Relaxed crystal structures

MgCo2P2 (I4/mmm), relaxed in r2SCAN+rVV10:
{"group": "I4/mmm", "cell": {"a": 3.758, "c": 8.924}, "sites": [["Mg", "2a", 0, 0, 0], ["Co", "4d", 0, 0.5, 0.25], ["P", "4e", 0, 0, 0.3764]]}

Mg3Co2Zn (Fd-3m), relaxed in r2SCAN+rVV10:
{"group": "Fd-3m", "origin": 2, "cell": {"a": 11.61}, "sites": [["Mg", "48f", 0.3205, 0.125, 0.125], ["Zn", "16d", 0.5, 0.5, 0.5], ["Co", "32e", 0.3004, 0.3004, 0.3004]]}

BaMgCo4P4 (P4/mmm), relaxed in r2SCAN+rVV10:
{"group": "P4/mmm", "cell": {"a": 3.76, "c": 10.66}, "sites": [["Mg", "1a", 0, 0, 0], ["Ba", "1d", 0.5, 0.5, 0.5], ["Co", "4i", 0, 0.5, 0.2081], ["P", "2h", 0.5, 0.5, 0.1063], ["P", "2g", 0, 0, 0.3178]]}

Mg4Co6PdAs6 (Im-3m), relaxed in r2SCAN+rVV10:
{"group": "Im-3m", "cell": {"a": 7.823}, "sites": [["Mg", "8c", 0.25, 0.25, 0.25], ["Co", "12d", 0.25, 0, 0.5], ["Pd", "2a", 0, 0, 0], ["As", "12e", 0.3249, 0, 0]]}

MgV4Pd2 (I4/mmm), relaxed in r2SCAN+rVV10:
{"group": "I4/mmm", "cell": {"a": 2.953, "c": 22.939}, "sites": [["Mg", "2a", 0, 0, 0], ["Pd", "4e", 0, 0, 0.4194], ["V", "4e", 0, 0, 0.1528], ["V", "4e", 0, 0, 0.2816]]}

MgTi3Mn2Pd2 (P4/mmm), relaxed in r2SCAN+rVV10:
{"group": "P4/mmm", "cell": {"a": 3.01, "c": 12.489}, "sites": [["Mg", "1a", 0, 0, 0], ["Pd", "2h", 0.5, 0.5, 0.1371], ["Ti", "2g", 0, 0, 0.2718], ["Mn", "2h", 0.5, 0.5, 0.3789], ["Ti", "1b", 0, 0, 0.5]]}

MgFe3Cu2Al4 (P4/mmm), no spin, relaxed in r2SCAN+rVV10:
{"group": "P4/mmm", "cell": {"a": 2.87, "c": 15.022}, "sites": [["Mg", "1a", 0, 0, 0], ["Cu", "2h", 0.5, 0.5, 0.123], ["Al", "2g", 0, 0, 0.2241], ["Fe", "2h", 0.5, 0.5, 0.3118], ["Al", "2g", 0, 0, 0.4062], ["Fe", "1d", 0.5, 0.5, 0.5]]}

MgFe3Cu2Al4 (P4/mmm), relaxed in r2SCAN+rVV10:
{"group": "P4/mmm", "cell": {"a": 2.964, "c": 14.624}, "sites": [["Mg", "1a", 0, 0, 0], ["Cu", "2h", 0.5, 0.5, 0.1206], ["Al", "2g", 0, 0, 0.2178], ["Fe", "2h", 0.5, 0.5, 0.3136], ["Al", "2g", 0, 0, 0.4046], ["Fe", "1d", 0.5, 0.5, 0.5]]}

FeAl (P4/mmm), relaxed in r2SCAN+rVV10:
{"group": "P4/mmm", "cell": {"a": 3.038, "c": 2.709}, "sites": [["Fe", "1a", 0, 0, 0], ["Al", "1d", 0.5, 0.5, 0.5]]}

MgFe3Cu2Al4 (P4/mmm), relaxed in r2SCAN+rVV10:
{"group": "P4/mmm", "cell": {"a": 2.948, "c": 29.479}, "sites": [["Fe", "1c", 0.5, 0.5, 0], ["Al", "2g", 0, 0, 0.0458], ["Cu", "2h", 0.5, 0.5, 0.0952], ["Mg", "2g", 0, 0, 0.1558], ["Cu", "2h", 0.5, 0.5, 0.2164], ["Al", "2g", 0, 0, 0.2654], ["Fe", "2h", 0.5, 0.5, 0.3125], ["Al", "2g", 0, 0, 0.3584], ["Fe", "2h", 0.5, 0.5, 0.4069], ["Al", "2g", 0, 0, 0.453], ["Fe", "1d", 0.5, 0.5, 0.5]]}

Mg2Fe5Cu2CdAl6 (P4/mmm), relaxed in r2SCAN+rVV10:
{"group": "P4/mmm", "cell": {"a": 2.983, "c": 24.53}, "sites": [["Cd", "1c", 0.5, 0.5, 0], ["Mg", "2g", 0, 0, 0.0915], ["Cu", "2h", 0.5, 0.5, 0.1624], ["Al", "2g", 0, 0, 0.2204], ["Fe", "2h", 0.5, 0.5, 0.2765], ["Al", "2g", 0, 0, 0.3314], ["Fe", "2h", 0.5, 0.5, 0.3891], ["Al", "2g", 0, 0, 0.4441], ["Fe", "1d", 0.5, 0.5, 0.5]]}

Mg4Fe9Cu2Cd3Al10 (Pmmm), relaxed in r2SCAN+rVV10:
{"group": "Pmmm", "cell": {"a": 2.817, "b": 3.254, "c": 43.961}, "sites": [["Mg", "2q", 0, 0, 0.3497], ["Mg", "2q", 0, 0, 0.4499], ["Fe", "1f", 0.5, 0.5, 0], ["Fe", "2t", 0.5, 0.5, 0.0623], ["Fe", "2t", 0.5, 0.5, 0.1246], ["Fe", "2t", 0.5, 0.5, 0.1869], ["Fe", "2t", 0.5, 0.5, 0.2491], ["Cu", "2t", 0.5, 0.5, 0.3105], ["Cd", "1h", 0.5, 0.5, 0.5], ["Cd", "2t", 0.5, 0.5, 0.4001], ["Al", "2q", 0, 0, 0.0312], ["Al", "2q", 0, 0, 0.0935], ["Al", "2q", 0, 0, 0.1558], ["Al", "2q", 0, 0, 0.2182], ["Al", "2q", 0, 0, 0.28]]}

MgFe3Cu2Al4 (P4/mmm), relaxed in rev-vdW-DF2:
{"group": "P4/mmm", "cell": {"a": 2.892, "c": 15.119}, "sites": [["Mg", "1a", 0, 0, 0], ["Cu", "2h", 0.5, 0.5, 0.1222], ["Al", "2g", 0, 0, 0.2242], ["Fe", "2h", 0.5, 0.5, 0.3121], ["Al", "2g", 0, 0, 0.4053], ["Fe", "1d", 0.5, 0.5, 0.5]]}
